Relaxed structures: P-6m2 WN(10-10) on P-3m1 Ta2C(01-11)

8 cells of WN(10-10) on 4 of Ta2C(01-11), with [1-210] along [1-213]; the film is strained by +4.8% and +1.3% in the plane and −1.9% along its normal. The learned potential PET-MAD placed the film on the substrate, for up to three pairs of terminations. DFT then relaxed up to 6 Å on each side of the interface, with the rest of the substrate held and the rest of the film rigid, and the same atoms of each slab alone.

The interface (20 C, 40 N, 40 Ta and 40 W atoms), relaxed in r2SCAN+rVV10:
140
Lattice="-1.5513 5.6192 0 -10.8592 -5.6192 0 0 0 35.84" pbc="T T F"
C -10.858 -0.392 7.025
C -7.756 -0.392 7.025
C -4.653 -0.392 7.025
C -1.55 -0.392 7.025
Ta -10.857 -4.558 7.067
Ta -9.306 1.061 7.067
Ta -6.203 1.061 7.067
Ta -3.1 1.061 7.067
Ta -9.308 -1.879 7.326
Ta -6.206 -1.879 7.326
Ta -4.654 3.74 7.326
Ta -1.552 3.74 7.326
Ta -10.859 -0.236 9.328
Ta -7.756 -0.236 9.328
Ta -4.654 -0.236 9.328
Ta -1.551 -0.236 9.328
C -9.308 -1.758 9.446
C -6.205 -1.758 9.446
C -4.654 3.861 9.446
C -1.551 3.861 9.446
Ta -10.861 -3.29 9.624
Ta -7.758 -3.29 9.624
Ta -6.207 2.329 9.624
Ta -3.104 2.329 9.624
Ta -9.308 -1.522 11.629
Ta -6.205 -1.521 11.629
Ta -3.103 -1.522 11.629
Ta -1.551 4.098 11.629
C -10.859 -3.05 11.817
C -7.757 -3.05 11.817
C -6.205 2.57 11.817
C -3.103 2.57 11.817
Ta -9.308 -4.578 12.005
Ta -7.757 1.042 12.005
Ta -4.654 1.042 12.005
Ta -1.551 1.042 12.005
Ta -10.853 -2.811 14.017
Ta -7.739 -2.838 13.99
Ta -6.211 2.782 14.005
Ta -3.118 2.801 14.016
C -9.306 -4.341 14.187
C -7.755 1.258 14.188
C -4.662 1.268 14.188
C -1.556 1.29 14.207
Ta -9.319 -0.271 14.291
Ta -3.111 -0.244 14.345
Ta -1.56 5.35 14.3
Ta -6.216 -0.262 14.357
Ta -9.325 -4.206 16.387
C -9.279 -0.054 16.384
Ta -7.796 1.43 16.445
Ta -4.71 1.449 16.408
Ta -1.58 1.446 16.405
C -1.563 5.591 16.37
C -3.099 -0.021 16.528
C -6.218 -0.085 16.641
Ta -7.793 -1.583 16.664
Ta -4.586 -1.526 16.657
Ta -10.803 -1.436 16.816
Ta -2.987 4.111 16.759
N -2.326 2.47 18.378
N -10.939 0.284 18.513
N -5.073 1.66 18.549
N -10.409 -2.425 18.638
N -8.041 1.053 18.584
N -7.395 -1.795 18.663
N -4.419 -1.186 18.688
N -1.502 -0.431 18.655
W -8.302 -3.63 19.224
W -6.245 -0.066 19.15
W -3.357 0.656 19.228
W -9.174 -0.806 19.338
W -0.416 1.409 19.324
W -7.018 2.731 19.285
W -4.138 3.461 19.267
W -1.278 4.209 19.355
N -9.667 -3.918 20.843
N -6.901 -3.228 20.916
N -7.584 -0.391 20.855
N -4.772 0.299 20.865
N -1.99 1.019 20.868
N -5.66 3.062 20.932
N -2.782 3.777 20.918
N -10.703 -1.102 20.954
W -8.842 -2.107 21.657
W -5.89 -1.452 21.654
W -2.989 -0.787 21.657
W -0.097 0.056 21.664
W -9.563 0.594 21.673
W -6.681 1.339 21.685
W -3.807 2.029 21.666
W -0.933 2.737 21.672
N -10.241 -2.509 23.286
N -7.332 -1.807 23.286
N -4.423 -1.104 23.286
N -1.515 -0.402 23.286
N -11.017 0.301 23.286
N -8.108 1.003 23.286
N -5.199 1.705 23.286
N -2.29 2.408 23.286
W -8.397 -3.562 24.087
W -9.173 -0.752 24.087
W -6.264 -0.05 24.087
W -3.355 0.653 24.087
W -0.447 1.355 24.087
W -7.04 2.76 24.087
W -4.131 3.462 24.087
W -1.222 4.165 24.087
N -9.851 -3.909 25.687
N -6.942 -3.207 25.687
N -10.626 -1.1 25.687
N -7.717 -0.397 25.687
N -4.809 0.305 25.687
N -1.9 1.007 25.687
N -5.584 3.115 25.687
N -2.676 3.817 25.687
W -8.764 -2.154 26.532
W -5.855 -1.451 26.532
W -2.946 -0.749 26.532
W -9.539 0.656 26.532
W -6.631 1.358 26.532
W -3.722 2.061 26.532
W -0.813 2.763 26.532
W -1.589 5.573 26.532
N -10.224 -2.505 28.157
N -7.315 -1.802 28.157
N -4.407 -1.1 28.157
N -1.498 -0.398 28.157
N -11 0.305 28.157
N -8.091 1.007 28.157
N -5.182 1.71 28.157
N -2.274 2.412 28.157
W -8.387 -3.56 28.809
W -9.162 -0.751 28.809
W -6.254 -0.048 28.809
W -3.345 0.654 28.809
W -0.436 1.356 28.809
W -7.029 2.761 28.809
W -4.121 3.464 28.809
W -1.212 4.166 28.809

The strained slab of P-6m2 WN(10-10) alone (40 N and 40 W atoms), relaxed in r2SCAN+rVV10:
80
Lattice="-1.5513 5.6192 0 -10.8592 -5.6192 0 0 0 24" pbc="T T F"
N -10.245 -2.521 6.882
N -7.336 -1.818 6.883
N -4.428 -1.116 6.882
N -1.519 -0.413 6.883
N -11.021 0.289 6.883
N -8.113 0.991 6.882
N -5.204 1.694 6.883
N -2.296 2.397 6.883
W -8.401 -3.579 7.566
W -9.177 -0.769 7.566
W -6.269 -0.065 7.566
W -3.358 0.633 7.566
W -0.451 1.338 7.566
W -7.044 2.745 7.566
W -4.134 3.442 7.566
W -1.227 4.148 7.566
N -9.854 -3.926 9.199
N -6.946 -3.223 9.199
N -10.63 -1.116 9.199
N -7.721 -0.414 9.199
N -4.812 0.289 9.199
N -1.903 0.991 9.199
N -5.588 3.098 9.199
N -2.679 3.8 9.199
W -8.796 -2.167 9.943
W -5.888 -1.465 9.943
W -2.979 -0.763 9.943
W -9.571 0.642 9.943
W -6.663 1.344 9.943
W -3.754 2.047 9.943
W -0.846 2.749 9.943
W -1.621 5.559 9.943
N -10.253 -2.521 11.576
N -7.344 -1.819 11.576
N -4.435 -1.116 11.576
N -1.527 -0.414 11.576
N -11.028 0.289 11.576
N -8.12 0.991 11.576
N -5.211 1.694 11.576
N -2.302 2.396 11.576
W -8.409 -3.574 12.377
W -9.185 -0.764 12.377
W -6.276 -0.062 12.377
W -3.367 0.641 12.377
W -0.459 1.343 12.377
W -7.052 2.748 12.377
W -4.143 3.45 12.377
W -1.234 4.153 12.377
N -9.863 -3.921 13.977
N -6.954 -3.219 13.977
N -10.638 -1.112 13.977
N -7.729 -0.409 13.977
N -4.821 0.293 13.977
N -1.912 0.996 13.977
N -5.596 3.103 13.977
N -2.688 3.805 13.977
W -8.776 -2.166 14.822
W -5.867 -1.463 14.822
W -2.958 -0.761 14.822
W -9.551 0.644 14.822
W -6.643 1.346 14.822
W -3.734 2.049 14.822
W -0.825 2.751 14.822
W -1.601 5.561 14.822
N -10.236 -2.517 16.448
N -7.327 -1.814 16.448
N -4.419 -1.112 16.448
N -1.51 -0.41 16.448
N -11.012 0.293 16.448
N -8.103 0.995 16.448
N -5.194 1.698 16.448
N -2.286 2.4 16.448
W -8.399 -3.572 17.1
W -9.175 -0.763 17.1
W -6.266 -0.06 17.1
W -3.357 0.642 17.1
W -0.448 1.345 17.1
W -7.041 2.749 17.1
W -4.133 3.452 17.1
W -1.224 4.154 17.1
